Relaxed point defects in HgGa4As4S (I-4)

Each is one defect in a periodic cell, named by the atoms that it adds and removes. Nearby atoms may have rearranged, and its site needn't be the most stable one. Unless it was free, the lattice is the bulk crystal's, which may come from another functional.

One interstitial S atom (As20Ga20Hg5S6, charge -1, atomic moments summing to 0.7 μB), loosely relaxed in r2SCAN:
51
Lattice="0 9.034 -5.719 9.034 0 -5.719 -4.517 -4.517 -8.5785" pbc="T T T"
Ga 1.773 3.648 -17.165
As 3.538 2.621 -15.827
S -0.004 4.55 -15.69
Hg 4.634 4.54 -14.446
Ga 2.701 0.929 -14.302
Ga -0.88 2.754 -14.232
As 1.016 2.021 -12.912
As 2.804 5.543 -12.917
As 2.578 -3.535 -12.785
S 4.443 -0.011 -12.844
As -2.694 3.53 -12.825
As 6.2 3.401 -12.577
Ga 2.09 3.7 -11.507
Ga 7.203 5.324 -11.47
Hg 8.906 8.915 -11.469
Ga 3.451 -1.703 -11.42
Hg -0.04 0.186 -11.434
Ga -3.648 1.781 -11.419
Ga -1.946 5.361 -11.437
Ga 3.649 7.287 -11.43
Ga 5.36 1.651 -11.216
S 0.75 5.187 -10.45
As 5.343 -2.457 -10.205
As -3.6 -2.71 -10.052
As 5.494 6.435 -10.106
As 3.56 2.555 -9.97
As 1.752 -0.914 -9.89
As -2.036 0.815 -9.884
As 7.184 0.881 -9.849
S -1.452 4.492 -9.356
Ga -2.773 -1.026 -8.551
Ga 6.303 -0.953 -8.561
Hg 4.53 4.547 -8.591
Ga 0.892 -2.714 -8.493
Ga 2.593 0.901 -8.527
Ga 8.133 2.692 -8.523
Ga 1.103 6.465 -8.546
Ga -1.186 2.49 -8.389
As -0.948 7.008 -7.28
As -0.997 -1.955 -7.166
As 0.852 1.923 -7.189
S 4.502 0.034 -7.131
As 6.417 3.574 -7.049
As 2.684 5.498 -7.013
Hg 0.021 -0.052 -5.696
Ga 5.381 1.83 -5.696
Ga 1.756 3.649 -5.732
As 3.575 2.756 -4.368
S -0.024 4.481 -4.261
As 2.017 -0.797 -4.178
Ga 2.772 1.043 -2.861

One interstitial As atom (As21Ga20Hg5S5, charge +1), loosely relaxed in r2SCAN:
51
Lattice="0 9.034 -5.719 9.034 0 -5.719 -4.517 -4.517 -8.5785" pbc="T T T"
Ga 1.778 3.61 -17.171
As 5.459 5.93 -15.999
As 3.481 2.367 -15.945
S 0.011 4.483 -15.72
Ga -0.868 2.632 -14.353
Ga 2.712 0.81 -14.272
Hg 4.192 4.128 -14.311
As 5.955 6.628 -13.756
As 0.971 1.882 -12.963
As -2.628 3.471 -12.924
S 4.549 -0.035 -12.836
As 6.335 3.593 -12.799
As 2.586 5.466 -12.798
As 2.611 -3.538 -12.718
Ga -1.683 5.256 -11.6
Ga 5.396 1.822 -11.452
Ga 1.811 3.598 -11.474
Ga 3.708 7.239 -11.512
Ga 3.707 -1.798 -11.36
Ga -3.549 1.772 -11.45
Ga 7.371 5.338 -11.381
Hg 0.069 0.071 -11.336
As 5.543 6.439 -10.154
As -3.538 -2.649 -10.076
As 3.556 2.616 -10.101
As 7.223 1.106 -10.005
S 0.015 4.44 -10.034
As 1.976 -0.95 -9.879
As -1.892 0.956 -9.89
Hg 4.638 4.509 -8.671
Ga 0.899 -2.715 -8.59
Ga -2.705 -0.919 -8.591
Ga 2.582 1.01 -8.581
Ga 1.033 6.2 -8.647
Ga -0.973 2.735 -8.522
Ga 8.196 2.77 -8.515
Ga 6.043 -0.137 -8.411
As -0.943 -1.924 -7.24
As 0.854 1.918 -7.177
As -0.769 6.974 -7.238
As 2.712 5.367 -7.127
As 6.416 3.516 -7.037
S 4.274 0.338 -6.929
Hg 0.087 -0.112 -5.685
Hg 8.932 0.046 -5.726
Ga 1.851 3.583 -5.728
Ga 5.38 1.939 -5.525
S 0.088 4.471 -4.252
As 1.995 -1.017 -4.216
As 3.538 2.702 -4.224
Ga 2.736 0.868 -2.862

One interstitial As atom (As21Ga20Hg5S5, charge +3), loosely relaxed in r2SCAN:
51
Lattice="0 9.034 -5.719 9.034 0 -5.719 -4.517 -4.517 -8.5785" pbc="T T T"
Ga 1.83 3.643 -17.168
As 3.558 2.598 -15.82
S 0.025 4.536 -15.696
Hg 4.44 4.529 -14.38
Ga 2.683 0.896 -14.344
Ga -0.909 2.741 -14.289
As 0.945 1.921 -12.989
S 4.43 0.034 -12.851
As 2.593 -3.552 -12.803
As -2.632 3.619 -12.846
As 6.414 3.505 -12.745
As 2.666 5.465 -12.75
Ga 3.566 -1.78 -11.456
Hg -0.001 0.017 -11.531
Ga -3.636 1.889 -11.477
Ga 1.746 3.624 -11.477
Ga 7.268 5.424 -11.457
Ga -1.868 5.47 -11.509
Ga 3.76 7.217 -11.455
Ga 5.075 1.885 -11.323
As -3.562 -2.583 -10.067
As 5.431 -2.611 -10.136
S -0.015 4.651 -10.101
As 5.548 6.411 -10.079
As 1.833 -0.982 -9.969
As -1.907 1.005 -10.045
As 7.028 1.111 -9.927
As 3.343 2.688 -9.908
As 2.221 7.973 -9.683
Ga -0.957 2.911 -8.858
Ga 6.333 -0.959 -8.657
Ga 0.986 -2.768 -8.591
Ga -2.788 -0.761 -8.637
Ga 2.634 0.785 -8.561
Ga 8.193 2.837 -8.551
Hg 4.551 4.586 -8.556
Ga 0.917 6.277 -8.476
As -0.975 -1.89 -7.336
As 0.834 2.061 -7.31
S 4.54 0.001 -7.192
As -0.952 7.156 -7.244
As 6.408 3.544 -7.085
As 2.63 5.437 -7.022
As -1.393 1.111 -6.633
Hg 8.99 0.034 -5.729
Ga 5.412 1.791 -5.73
Ga 1.768 3.657 -5.641
Hg 0.407 -0.661 -5.546
As 3.555 2.601 -4.401
S -0.005 4.569 -4.291
Ga 2.785 1.001 -2.784

One interstitial As atom (As21Ga20Hg5S5, charge -1), loosely relaxed in r2SCAN:
51
Lattice="0 9.034 -5.719 9.034 0 -5.719 -4.517 -4.517 -8.5785" pbc="T T T"
Ga 1.675 3.709 -17.382
As 3.383 2.8 -16.018
S -0.042 4.492 -15.748
As 5.509 6.343 -15.722
Ga 2.306 1.113 -14.626
Hg 4.47 -4.451 -14.285
Ga -1.064 2.777 -14.269
Hg 4.665 4.361 -14.263
S 4.299 1.245 -13.676
As 0.759 1.928 -12.991
As 2.519 -3.476 -12.879
As 2.717 5.35 -12.827
As 6.529 3.501 -12.665
As -2.727 3.589 -12.725
As 5.059 -0.379 -12.386
Ga 1.814 3.532 -11.51
Ga 3.612 7.179 -11.485
Hg -0.034 0.004 -11.422
Ga -1.774 5.395 -11.41
Ga 7.298 5.406 -11.429
Ga 3.563 -1.93 -11.317
Ga -3.683 1.813 -11.329
Ga 5.587 1.73 -11.232
As 5.447 6.383 -10.158
As 3.55 2.506 -10.134
As -3.45 -2.607 -10.024
S 0.024 4.459 -9.981
As 1.855 -1.019 -9.897
As -1.908 0.916 -9.878
As 7.308 0.972 -9.731
Hg 4.364 4.495 -8.715
Ga 1 -2.851 -8.564
Ga 6.357 -0.921 -8.56
Ga 2.721 0.847 -8.583
Ga 0.888 6.288 -8.573
Ga -2.468 -1.024 -8.483
Ga -0.871 2.679 -8.536
Ga 8.241 2.764 -8.416
As -0.733 -2.025 -7.165
S 4.514 -0.017 -7.151
As 0.985 1.872 -7.216
As 6.316 3.599 -7.204
As -0.919 7.128 -7.195
As 2.587 5.466 -7.064
Ga 5.35 1.898 -5.785
Hg 0.018 0.001 -5.679
Ga 1.771 3.622 -5.717
As 3.531 2.619 -4.379
As 1.936 -1.012 -4.215
S 0.024 4.514 -4.216
Ga 2.708 0.873 -2.903

One interstitial As atom (As21Ga20Hg5S5, charge -3), loosely relaxed in r2SCAN:
51
Lattice="0 9.034 -5.719 9.034 0 -5.719 -4.517 -4.517 -8.5785" pbc="T T T"
Ga 1.785 3.619 -17.238
As 3.512 2.672 -15.843
S 0.011 4.544 -15.716
Ga 2.602 0.916 -14.449
Hg 4.617 4.677 -14.424
Ga -0.903 2.756 -14.247
S 4.264 -0.042 -13.11
As 1.014 2.014 -12.977
As 2.769 5.551 -12.951
As 2.594 -3.54 -12.809
As -2.629 3.621 -12.8
As 6.045 3.033 -12.36
Ga 2.208 3.632 -11.562
Ga 3.4 -1.665 -11.455
Hg -0.076 0.21 -11.472
Ga 7.142 5.048 -11.471
Hg 8.906 8.819 -11.538
Ga -3.637 1.87 -11.415
Ga -1.721 5.422 -11.417
Ga 3.67 7.262 -11.444
Ga 5.603 1.068 -10.952
As 5.623 -1.49 -10.653
S 0.655 4.729 -10.306
As 3.681 2.365 -10.086
As 5.504 6.377 -10.15
As -3.48 -2.698 -9.922
As 1.725 -0.887 -9.903
As -2.035 0.871 -9.892
As 7.505 0.925 -9.486
As -1.964 4.851 -9.154
Hg 4.436 4.45 -8.73
Ga 1.058 6.301 -8.638
Ga 0.861 -2.683 -8.547
Ga -2.778 -0.936 -8.483
Ga 2.5 0.985 -8.539
Ga 6.34 -0.929 -8.406
Ga -1.378 2.661 -8.42
Ga 8.313 2.822 -8.349
As 0.728 2.007 -7.236
As -0.957 6.826 -7.243
As -0.921 -1.84 -7.141
S 4.453 0.061 -7.083
As 6.344 3.566 -7.143
As 2.693 5.473 -7.045
Ga 1.752 3.635 -5.752
Ga 5.391 1.843 -5.706
Hg 0.107 0.054 -5.622
As 3.555 2.722 -4.376
As 2.047 -0.889 -4.158
S 0.027 4.505 -4.213
Ga 2.77 1.002 -2.85

One interstitial As atom (As21Ga20Hg5S5, charge +2, atomic moments summing to 0.6 μB), loosely relaxed in r2SCAN:
51
Lattice="0 9.034 -5.719 9.034 0 -5.719 -4.517 -4.517 -8.5785" pbc="T T T"
Ga 1.744 3.609 -17.196
As 3.461 2.31 -15.971
S -0.015 4.509 -15.727
Ga -0.874 2.71 -14.287
Hg 3.598 4.127 -14.342
Ga 2.678 0.75 -14.246
As 5.514 5.731 -13.52
As 0.956 1.878 -12.944
As 2.65 -3.596 -12.763
S 4.51 -0.04 -12.802
As -2.583 3.566 -12.791
As 6.605 3.663 -12.759
As 2.331 5.545 -12.639
Ga 5.345 1.886 -11.474
Ga -1.673 5.359 -11.476
Ga 3.703 7.259 -11.484
Hg 0.014 -0.024 -11.444
Ga -3.475 1.815 -11.398
Ga 1.739 3.557 -11.388
Ga 3.588 -1.858 -11.341
Ga 7.47 5.521 -11.323
As -3.535 -2.591 -10.108
As 5.675 -2.52 -10.119
As 7.235 1.16 -10.097
As 3.558 2.647 -10.071
As 5.509 6.401 -10.124
S 0.024 4.513 -9.963
As 1.901 -0.952 -9.887
As -1.844 0.936 -9.876
Ga 6.493 -0.64 -8.709
Hg -4.46 -4.448 -8.564
Ga 0.774 -2.683 -8.618
Ga -2.757 -0.89 -8.563
Ga 2.751 0.909 -8.582
Ga -0.801 2.713 -8.607
Ga 8.187 2.789 -8.562
Hg 4.559 4.546 -8.577
Ga 0.973 6.355 -8.574
As -0.879 7.218 -7.277
As -1 -1.869 -7.21
S 4.568 0.009 -7.195
As 1.012 1.93 -7.224
As 6.401 3.486 -7.073
As 2.659 5.483 -7.08
Hg 0.097 -0.01 -5.756
Ga 5.437 1.75 -5.697
Ga 1.892 3.628 -5.741
As 3.608 2.598 -4.371
As 1.968 -0.953 -4.239
S 0.152 4.55 -4.235
Ga 2.727 0.911 -2.889

One interstitial As atom (As21Ga20Hg5S5, charge -2, atomic moments summing to 0.6 μB), loosely relaxed in r2SCAN:
51
Lattice="0 9.034 -5.719 9.034 0 -5.719 -4.517 -4.517 -8.5785" pbc="T T T"
Ga 1.79 3.618 -17.22
As 3.542 2.718 -15.822
S 0.014 4.548 -15.717
Ga 2.626 0.96 -14.431
Hg 4.614 4.689 -14.33
Ga -0.897 2.774 -14.235
S 4.287 -0.038 -13.099
As 1.015 2.024 -12.966
As 2.588 -3.587 -12.861
As 2.753 5.57 -12.92
As -2.65 3.646 -12.798
As 6.053 3.038 -12.332
Ga 2.202 3.631 -11.558
Ga 3.396 -1.713 -11.503
Hg -0.061 0.219 -11.458
Ga -3.632 1.881 -11.41
Ga 7.128 5.027 -11.394
Ga -1.738 5.505 -11.422
Ga 3.678 7.274 -11.426
Ga 5.536 1.03 -10.985
As 5.591 -1.544 -10.625
S 0.642 4.738 -10.322
As 3.676 2.375 -10.082
As 5.499 6.375 -10.12
As -3.493 -2.694 -9.959
As 1.738 -0.908 -9.929
As -2.011 0.914 -9.887
As 7.47 0.934 -9.532
As -1.978 4.804 -9.156
Hg 4.441 4.439 -8.702
Ga 1.108 6.281 -8.664
Ga 0.866 -2.682 -8.561
Ga 2.512 0.96 -8.561
Ga -2.775 -0.924 -8.52
Ga 6.305 -0.875 -8.403
Ga 8.288 2.825 -8.375
Ga -1.328 2.628 -8.325
As -1.048 6.666 -7.371
As -0.912 -1.808 -7.174
As 0.776 1.993 -7.213
S 4.45 0.074 -7.085
As 6.365 3.603 -7.128
As 2.698 5.481 -7.026
Hg -0.131 8.769 -5.91
Ga 5.391 1.868 -5.712
Ga 1.771 3.642 -5.735
Hg 0.108 0.044 -5.62
As 3.572 2.736 -4.362
As 2.046 -0.879 -4.155
S 0.036 4.514 -4.208
Ga 2.783 1.009 -2.855

One interstitial Hg atom (As20Ga20Hg6S5, charge +2), loosely relaxed in r2SCAN:
51
Lattice="0 9.034 -5.719 9.034 0 -5.719 -4.517 -4.517 -8.5785" pbc="T T T"
Hg 4.501 4.484 -19.959
Ga 1.802 3.55 -17.159
As 3.534 2.562 -15.776
As 5.436 6.405 -15.771
S 0.036 4.398 -15.659
Ga 2.677 0.88 -14.266
Hg 4.492 4.474 -14.303
Ga -0.909 2.655 -14.196
S 4.478 -0.064 -12.872
As 0.945 1.858 -12.886
As 2.594 -3.619 -12.755
As 6.431 3.539 -12.81
As 2.598 5.409 -12.776
As -2.639 3.53 -12.738
Ga 5.373 1.762 -11.574
Ga 3.63 7.158 -11.468
Ga 3.592 -1.851 -11.412
Hg -0.013 -0.052 -11.425
Ga -3.655 1.777 -11.39
Ga 1.794 3.577 -11.425
Ga 7.196 5.363 -11.401
Ga -1.836 5.357 -11.337
As -3.633 -2.688 -10.102
As 3.613 2.593 -10.139
As 5.437 6.36 -10.062
S -0.006 4.511 -9.994
As 1.882 -1.015 -9.912
As -1.918 0.914 -9.931
As 6.835 1.03 -9.745
As 2.138 7.839 -9.651
Ga -2.829 -0.939 -8.657
Ga 2.81 0.859 -8.673
Ga 0.924 -2.84 -8.601
Ga -0.93 2.744 -8.633
Ga 6.21 -0.969 -8.472
Ga 8.044 2.757 -8.47
Hg 4.466 4.482 -8.546
Ga 0.874 6.146 -8.38
As -1.105 -2.179 -7.396
As 1.12 2.162 -7.415
As -0.994 7.088 -7.159
Hg 0.004 -0.001 -7.056
S 4.448 -0.043 -7.073
As 6.334 3.552 -6.98
As 2.621 5.351 -6.919
Ga 5.393 1.757 -5.643
Ga 1.784 3.571 -5.516
Hg -0.028 -0.096 -4.305
As 3.551 2.5 -4.269
S -0.058 4.469 -4.217
Ga 2.783 0.83 -2.717

One interstitial Hg atom (As20Ga20Hg6S5, charge +1, atomic moments summing to 0.5 μB), relaxed in r2SCAN:
51
Lattice="0 9.034 -5.719 9.034 0 -5.719 -4.517 -4.517 -8.5785" pbc="T T T"
Hg 4.5 4.463 -19.967
Ga 1.81 3.552 -17.153
As 3.542 2.546 -15.782
As 5.413 6.412 -15.769
S 0.063 4.394 -15.646
Ga 2.669 0.882 -14.26
Hg 4.489 4.463 -14.31
Ga -0.921 2.665 -14.204
S 4.46 -0.061 -12.859
As 0.933 1.867 -12.884
As 2.605 -3.617 -12.753
As 6.435 3.548 -12.813
As 2.605 5.389 -12.761
As -2.647 3.524 -12.724
Ga 5.375 1.768 -11.58
Ga 3.636 7.152 -11.475
Ga 3.567 -1.836 -11.398
Hg -0.03 -0.033 -11.412
Ga -3.638 1.754 -11.386
Ga 1.777 3.573 -11.394
Ga 7.201 5.368 -11.402
Ga -1.858 5.365 -11.332
As -3.657 -2.719 -10.137
As 3.624 2.613 -10.139
As 5.445 6.371 -10.068
S -0.015 4.544 -10.003
As 1.867 -0.999 -9.883
As -1.929 0.896 -9.888
As 6.842 1.024 -9.782
As 2.2 7.827 -9.637
Ga -2.856 -0.989 -8.653
Ga 2.824 0.882 -8.663
Ga 0.931 -2.848 -8.578
Ga -0.925 2.763 -8.642
Ga 6.219 -0.958 -8.492
Ga 8.021 2.753 -8.486
Hg 4.458 4.512 -8.537
Ga 0.898 6.155 -8.387
As -1.123 -2.225 -7.405
As 1.135 2.193 -7.437
As -0.994 7.081 -7.181
Hg -0.05 0.016 -7.106
S 4.47 -0.04 -7.077
As 6.325 3.553 -6.98
As 2.609 5.335 -6.897
Ga 5.402 1.751 -5.642
Ga 1.772 3.528 -5.506
Hg 0.041 -0.052 -4.322
As 3.569 2.503 -4.265
S -0.067 4.461 -4.225
Ga 2.809 0.831 -2.705

One interstitial Ga atom (As20Ga21Hg5S5, charge +3), loosely relaxed in r2SCAN:
51
Lattice="0 9.034 -5.719 9.034 0 -5.719 -4.517 -4.517 -8.5785" pbc="T T T"
Hg 4.544 4.532 -19.916
Ga 1.835 3.652 -17.159
As 3.565 2.64 -15.796
As 5.449 6.397 -15.839
S 0.047 4.497 -15.689
Ga 2.707 0.937 -14.309
Ga -0.865 2.694 -14.282
Hg 4.494 4.546 -14.28
S 4.495 0.005 -12.853
As 0.959 1.884 -12.933
As 2.597 -3.541 -12.819
As -2.585 3.527 -12.79
As 6.437 3.589 -12.816
As 2.584 5.453 -12.782
Ga 5.351 1.849 -11.529
Ga 3.649 7.223 -11.545
Ga 3.604 -1.806 -11.435
Hg 0.013 -0.015 -11.436
Ga -3.631 1.825 -11.397
Ga 1.814 3.583 -11.443
Ga -1.806 5.376 -11.423
Ga 7.177 5.394 -11.355
As -3.482 -2.562 -10.164
As 3.585 2.611 -10.074
As 5.427 6.486 -10.071
S -0.017 4.435 -10.012
As 1.896 -0.97 -9.935
As -1.91 0.915 -9.943
As 7.108 1.026 -9.883
Ga 0.91 -2.707 -8.575
Ga 6.174 -0.909 -8.616
Ga 2.708 0.886 -8.621
Ga -0.899 2.667 -8.572
Ga 8.128 2.889 -8.561
Hg 4.535 4.531 -8.611
Ga 0.906 6.121 -8.552
Ga -2.702 -0.831 -8.471
As -1.004 7.094 -7.299
As -0.964 -1.971 -7.215
As 0.987 1.93 -7.245
S 4.482 0.016 -7.147
As 6.409 3.606 -7.058
As 2.652 5.431 -7.047
Hg -0.008 0.012 -5.866
Ga 5.419 1.826 -5.741
Ga 1.817 3.611 -5.709
As 3.589 2.612 -4.389
S 0.007 4.562 -4.299
As 1.922 -1.039 -4.12
Ga 0.002 0.009 -2.86
Ga 2.897 0.895 -2.864

One interstitial Ga atom (As20Ga21Hg5S5, charge +1), loosely relaxed in r2SCAN:
51
Lattice="0 9.034 -5.719 9.034 0 -5.719 -4.517 -4.517 -8.5785" pbc="T T T"
Ga 1.773 3.635 -17.184
As 3.484 2.358 -15.97
As 5.515 6.402 -15.866
S 0.006 4.507 -15.714
Hg 4.25 4.286 -14.62
Ga 2.715 0.815 -14.265
Ga -0.872 2.693 -14.295
Ga 5.364 6.129 -13.056
As 0.976 1.893 -12.956
S 4.54 -0.009 -12.853
As 2.634 -3.566 -12.786
As -2.588 3.526 -12.793
As 6.435 3.621 -12.809
As 2.584 5.467 -12.805
Ga 1.807 3.6 -11.455
Ga -1.745 5.373 -11.479
Ga 3.622 -1.792 -11.432
Hg 0.03 0.004 -11.435
Ga -3.527 1.742 -11.444
Ga 5.397 1.853 -11.447
Ga 7.379 5.444 -11.366
Ga 3.579 7.303 -11.396
As -3.524 -2.607 -10.081
As 3.565 2.633 -10.096
As 5.465 6.433 -10.081
As 7.152 1.03 -9.98
S 0.036 4.518 -10.009
As 1.929 -0.941 -9.923
As -1.854 0.95 -9.9
Ga 6.422 -0.841 -8.666
Ga 0.886 -2.694 -8.604
Ga -2.692 -0.899 -8.579
Ga 2.727 0.93 -8.591
Ga -0.872 2.75 -8.58
Hg 4.569 4.509 -8.585
Ga 0.97 6.309 -8.565
Hg -4.465 -4.473 -8.546
Ga 8.173 2.711 -8.538
As -0.941 -1.91 -7.223
S 4.499 0.068 -7.152
As 0.967 1.926 -7.243
As -0.852 7.174 -7.246
As 6.427 3.517 -7.061
As 2.666 5.446 -7.076
Hg -0.008 0.033 -5.762
Ga 5.412 1.787 -5.699
Ga 1.867 3.592 -5.738
As 3.595 2.609 -4.344
S 0.092 4.462 -4.267
As 1.86 -0.923 -4.197
Ga 2.738 0.904 -2.861

One interstitial Ga atom (As20Ga21Hg5S5, charge +2, atomic moments summing to 0.7 μB), relaxed in r2SCAN:
51
Lattice="0 9.034 -5.719 9.034 0 -5.719 -4.517 -4.517 -8.5785" pbc="T T T"
Hg 4.535 4.527 -19.899
Ga 1.824 3.63 -17.165
As 3.564 2.623 -15.804
S 0.035 4.501 -15.699
Ga 2.702 0.925 -14.313
Ga -0.877 2.707 -14.284
Hg 4.512 4.53 -14.302
S 4.483 -0.003 -12.858
As 0.956 1.901 -12.944
As 2.589 -3.545 -12.796
As -2.586 3.534 -12.773
As 6.423 3.561 -12.807
As 2.605 5.45 -12.796
Ga 5.338 1.826 -11.507
Ga 3.671 7.2 -11.511
Ga 3.598 -1.796 -11.429
Hg 0.011 0.004 -11.444
Ga -3.622 1.811 -11.399
Ga 1.799 3.606 -11.449
Ga -1.805 5.395 -11.429
Ga 7.198 5.35 -11.372
As 5.451 -2.626 -10.116
As -3.501 -2.548 -10.103
As 3.56 2.615 -10.087
As 5.462 6.441 -10.075
S -0.015 4.472 -10.009
As 1.889 -0.962 -9.93
As -1.894 0.943 -9.934
As 7.095 1.004 -9.934
Ga 0.912 -2.715 -8.573
Ga 6.21 -0.911 -8.603
Ga 2.713 0.891 -8.615
Ga -0.893 2.697 -8.574
Ga 8.126 2.839 -8.563
Hg 4.514 4.52 -8.603
Ga 0.907 6.191 -8.563
Ga -2.692 -0.823 -8.495
As 0.987 1.94 -7.253
As -0.956 -1.954 -7.223
As -1.004 7.072 -7.238
S 4.491 0.003 -7.146
As 6.4 3.591 -7.064
As 2.64 5.453 -7.056
Hg 0.009 0.016 -5.864
Ga 5.416 1.813 -5.733
Ga 1.819 3.618 -5.719
As 3.587 2.623 -4.385
S 0.02 4.538 -4.287
As 1.948 -1.005 -4.188
Ga 0.002 0.003 -2.852
Ga 2.854 0.911 -2.861

S in place of one Hg atom (As20Ga20Hg4S6, charge +1, atomic moments summing to 0.6 μB), loosely relaxed in r2SCAN:
50
Lattice="0 9.034 -5.719 9.034 0 -5.719 -4.517 -4.517 -8.5785" pbc="T T T"
S 4.319 4.186 -19.643
Ga 1.779 3.55 -17.127
As 3.553 2.6 -15.773
As 5.52 6.438 -15.76
S -0.009 4.517 -15.741
Ga 2.676 0.896 -14.286
Ga -0.941 2.741 -14.34
Hg 4.519 4.523 -14.295
As 0.904 1.954 -12.952
S 4.53 0.001 -12.88
As 6.421 3.553 -12.796
As 2.624 5.488 -12.803
As 2.637 -3.599 -12.73
As -2.666 3.538 -12.719
Hg 0.002 0.019 -11.472
Ga 1.802 3.65 -11.46
Ga -1.783 5.503 -11.461
Ga 3.714 -1.76 -11.415
Ga -3.664 1.734 -11.385
Ga 5.422 1.798 -11.436
Ga 7.223 5.373 -11.418
Ga 3.618 7.248 -11.433
As -3.569 -2.666 -10.062
As 3.562 2.617 -10.118
As 5.462 6.41 -10.099
As 1.906 -0.977 -9.983
S -0.012 4.571 -10.015
As -1.879 0.973 -9.949
As 7.16 0.985 -9.944
Ga -2.717 -0.901 -8.659
Ga 0.913 -2.715 -8.587
Ga 6.334 -0.819 -8.581
Ga 2.71 0.899 -8.64
Ga -0.891 2.744 -8.584
Ga 8.198 2.714 -8.557
Hg 4.518 4.503 -8.588
Ga 0.932 6.37 -8.576
As -0.947 -1.873 -7.283
As 0.967 1.908 -7.268
S 4.513 0.002 -7.163
As -0.981 7.113 -7.197
As 6.442 3.564 -7.09
As 2.612 5.46 -7.088
Hg 0.004 0.016 -5.756
Ga 5.449 1.789 -5.771
Ga 1.835 3.596 -5.748
As 3.62 2.602 -4.39
S 0.017 4.502 -4.3
As 1.907 -0.917 -4.229
Ga 2.701 0.941 -2.88

S in place of one Ga atom (As20Ga19Hg5S6, charge +3), relaxed in r2SCAN:
50
Lattice="0 9.034 -5.719 9.034 0 -5.719 -4.517 -4.517 -8.5785" pbc="T T T"
Hg 4.517 4.498 -19.916
Ga 1.846 3.594 -17.186
S 0.006 4.479 -15.756
As 3.554 2.618 -15.723
Ga -0.968 2.737 -14.304
Hg 4.563 4.58 -14.339
Ga 2.684 0.922 -14.197
As 0.879 2.001 -12.946
As 6.37 3.562 -12.773
As 2.625 5.44 -12.76
As 2.623 -3.526 -12.742
S 4.306 0.157 -12.695
As -2.626 3.505 -12.676
Hg 0.174 -0.042 -11.589
Ga 3.61 -1.688 -11.462
Ga 7.239 5.44 -11.47
Ga 3.645 7.237 -11.453
Ga -3.714 1.714 -11.395
Ga 5.297 1.847 -11.382
Ga 1.763 3.631 -11.384
Ga -1.858 5.44 -11.445
As -3.463 -2.724 -10.122
As 5.445 -2.536 -10.096
As 5.479 6.419 -10.09
As -1.8 0.779 -10.032
As 3.532 2.694 -9.996
S -0.067 4.522 -9.989
As 1.888 -0.95 -9.901
As 7.102 1 -9.904
S -2.457 -1.098 -8.791
Ga 1.006 -2.816 -8.677
Ga 6.319 -0.86 -8.572
Ga 2.727 0.914 -8.582
Ga 0.871 6.31 -8.58
Ga -0.933 2.68 -8.535
Ga 8.124 2.775 -8.547
Hg 4.538 4.579 -8.531
As -0.819 -1.915 -7.304
As 0.945 1.909 -7.238
As -0.939 7.183 -7.223
S 4.509 -0.002 -7.136
As 2.595 5.488 -7.074
As 6.428 3.604 -7.019
Ga 5.459 1.776 -5.752
Hg -0.063 0.098 -5.708
Ga 1.804 3.629 -5.745
As 3.588 2.602 -4.412
As 1.852 -0.99 -4.279
S -0.014 4.498 -4.286
Ga 2.815 0.832 -2.983

S in place of one Ga atom (As20Ga19Hg5S6, charge +1), relaxed in r2SCAN:
50
Lattice="0 9.034 -5.719 9.034 0 -5.719 -4.517 -4.517 -8.5785" pbc="T T T"
Hg 4.503 4.526 -19.927
Ga 1.855 3.624 -17.207
As 3.545 2.609 -15.769
S 0.005 4.469 -15.763
Hg 4.572 4.547 -14.356
Ga -0.957 2.728 -14.268
Ga 2.704 0.96 -14.195
As 0.908 1.978 -12.949
As 2.623 -3.49 -12.758
As 6.378 3.55 -12.762
As 2.636 5.435 -12.793
As -2.642 3.504 -12.701
S 4.296 0.202 -12.649
Hg 0.166 -0.064 -11.567
Ga 7.225 5.434 -11.48
Ga 3.62 7.232 -11.466
Ga 3.613 -1.67 -11.43
Ga -3.691 1.72 -11.366
Ga 1.77 3.637 -11.401
Ga -1.867 5.423 -11.446
Ga 5.304 1.871 -11.334
As -3.439 -2.73 -10.149
As 5.462 -2.539 -10.109
As 5.476 6.444 -10.111
As -1.805 0.793 -10.045
As 3.52 2.723 -9.976
S -0.066 4.506 -9.986
As 1.91 -0.959 -9.89
As 7.107 1.01 -9.889
S -2.539 -1.102 -8.773
Ga 0.985 -2.807 -8.652
Ga 6.338 -0.87 -8.58
Ga 2.717 0.921 -8.576
Ga 0.884 6.301 -8.573
Ga -0.954 2.651 -8.514
Ga 8.151 2.771 -8.525
Hg 4.589 4.592 -8.511
As -0.858 -1.953 -7.338
S 4.52 0 -7.15
As 0.946 1.903 -7.226
As -0.931 7.167 -7.224
As 2.61 5.486 -7.07
As 6.467 3.611 -7.007
Hg -0.107 0.046 -5.744
Ga 5.447 1.795 -5.744
Ga 1.789 3.631 -5.745
As 3.579 2.598 -4.439
As 1.842 -0.995 -4.289
S -0.01 4.503 -4.283
Ga 2.809 0.824 -2.996
